Relaxed surfaces of Cd4Te3Se (Pmm2)

Miller indices refer to the conventional cell with roughly a = 4.6 Å, b = 9.2 Å, c = 6.4 Å. A slab's termination, or an adsorbate's site, needn't be the most stable one. Unless it was free, the lattice is the bulk crystal's, which may come from another functional.

A (010) slab (8 Cd, 2 Se and 6 Te atoms), relaxed in r2SCAN+rVV10 with the first 8 atoms held:
16
Lattice="4.5383 0 0 0 6.3939 0 0 0 30.2031" pbc="T T F"
Se 2.269 4.763 11.732
Cd 0 6.188 11.732
Te 0 1.558 13.929
Cd 2.269 3.216 13.896
Cd 0 0.02 16.274
Te 2.269 4.75 16.274
Te 0 1.558 18.618
Cd 2.269 3.216 18.651
Te 2.269 4.58 6.978
Cd 0 5.945 7.732
Cd 2.269 3.299 9.479
Te 0 1.607 9.568
Se 2.269 4.814 20.777
Cd 0 6.278 20.936
Cd 2.269 2.754 22.377
Te 0 1.45 23.264

A (010) slab (16 Cd, 4 Se and 12 Te atoms), relaxed in r2SCAN+rVV10:
32
Lattice="4.5383 0 0 0 12.7877 0 0 0 32.5473" pbc="T T F"
Te 2.269 10.962 7.023
Cd 0 12.212 7.808
Te 0 7.753 9.192
Cd 2.269 9.377 9.437
Te 0 1.704 9.464
Cd 2.269 3.014 10.351
Cd 0 6.468 11.596
Se 2.269 11.187 11.553
Cd 0 12.602 11.705
Se 2.269 4.977 11.965
Cd 2.269 9.755 13.785
Te 0 1.629 13.897
Te 0 8.095 13.91
Cd 2.269 3.309 14.058
Cd 0 6.548 16.242
Te 2.269 11.277 16.18
Cd 0 0.154 16.305
Te 2.269 4.883 16.368
Cd 2.269 9.703 18.489
Te 0 1.701 18.637
Te 0 8.023 18.651
Cd 2.269 3.361 18.762
Se 2.269 11.371 20.582
Cd 0 6.208 20.843
Cd 0 0.074 20.952
Se 2.269 4.793 20.995
Cd 2.269 9.408 22.196
Cd 2.269 2.983 23.11
Te 0 8.098 23.083
Te 0 1.36 23.355
Cd 0 5.818 24.739
Te 2.269 4.569 25.524

A (100) slab (12 Cd, 3 Se and 9 Te atoms), relaxed in r2SCAN+rVV10 with the first 8 atoms held:
24
Lattice="6.3939 0 0 0 9.0836 0 0 0 25.7258" pbc="T T F"
Cd 0.02 0 11.728
Te 1.558 2.344 11.728
Cd 6.188 4.542 11.728
Te 1.558 6.739 11.728
Te 4.75 0 13.998
Cd 3.216 2.378 13.998
Se 4.763 4.542 13.998
Cd 3.216 6.706 13.998
Te 1.67 2.348 6.939
Te 1.67 6.736 6.939
Cd 0.465 0 7.737
Cd 0.268 4.542 7.878
Cd 3.116 2.359 9.337
Cd 3.116 6.724 9.337
Te 4.704 0 9.481
Se 4.672 4.542 9.551
Te 1.523 2.308 16.248
Te 1.523 6.776 16.248
Cd 6.183 4.542 16.284
Cd 6.291 0 16.39
Cd 3.661 2.327 18.011
Cd 3.661 6.757 18.011
Se 4.887 4.542 18.568
Te 4.915 0 18.842

A (122) slab (20 Cd, 5 Se and 15 Te atoms), relaxed in r2SCAN+rVV10 with the first 8 atoms held:
40
Lattice="11.1026 0 0 -3.6822 10.4802 0 0 0 23.654" pbc="T T F"
Cd -0.118 4.02 11.721
Se 8.309 3.95 11.844
Te 4.607 6.51 11.801
Cd 7.418 6.456 11.827
Te 0.908 9.195 11.834
Te 0.897 1.397 11.874
Cd 3.707 1.401 11.933
Cd 3.722 9.169 11.88
Te 0.873 8.985 7.012
Te 0.854 1.292 7.054
Te 8.229 3.866 7.094
Se 4.453 6.457 7.243
Cd 3.476 0.902 7.849
Cd -0.234 3.689 7.906
Cd 6.942 6.184 7.873
Cd 3.479 8.765 7.895
Cd 3.561 5.302 9.431
Cd 0.062 7.846 9.441
Cd 0.082 0.1 9.474
Te 8.356 0.081 9.617
Te 4.634 2.696 9.609
Cd 7.468 2.78 9.564
Se 0.89 5.304 9.612
Te -2.764 7.875 9.569
Se 4.672 2.713 14.033
Te 0.911 5.289 14.032
Te 8.309 0.085 14.141
Cd 7.362 2.762 14.091
Te 8.314 7.892 14.097
Cd 3.739 5.222 14.186
Cd 0.028 0.099 14.267
Cd 0.038 7.968 14.266
Cd 3.439 1.118 15.684
Cd -0.277 3.487 15.761
Cd 7.098 6.168 15.876
Cd 3.386 8.805 15.882
Se 0.952 1.303 16.408
Te 8.203 3.742 16.588
Te 4.456 6.374 16.648
Te 0.77 9.216 16.661

A (001) slab (16 Cd, 4 Se and 12 Te atoms), relaxed in r2SCAN+rVV10 with the first 12 atoms held:
32
Lattice="9.0767 0 0 0 9.0836 0 0 0 27.1677" pbc="T T F"
Te 0 2.344 11.925
Te 4.538 2.344 11.925
Te 0 6.739 11.925
Te 4.538 6.739 11.925
Cd 2.269 2.378 13.584
Cd 6.808 2.378 13.584
Cd 2.269 6.706 13.584
Cd 6.808 6.706 13.584
Te 2.269 0 15.117
Te 6.808 0 15.117
Se 2.269 4.542 15.131
Se 6.808 4.542 15.131
Te 6.808 0.345 8.621
Cd 2.269 2.284 8.587
Cd 6.808 6.8 8.587
Te 2.269 8.739 8.621
Se 6.808 4.337 8.686
Se 2.269 4.746 8.686
Cd 0 4.542 10.152
Cd 4.538 4.542 10.152
Cd 0 0 10.34
Cd 4.538 0 10.34
Cd 0 4.542 16.592
Cd 4.538 4.542 16.592
Cd 0 0 16.793
Cd 4.538 0 16.793
Te 0.358 2.335 18.392
Te 4.18 2.335 18.392
Te 4.896 6.748 18.392
Te 8.719 6.748 18.392
Cd 6.808 2.37 18.469
Cd 2.269 6.714 18.469
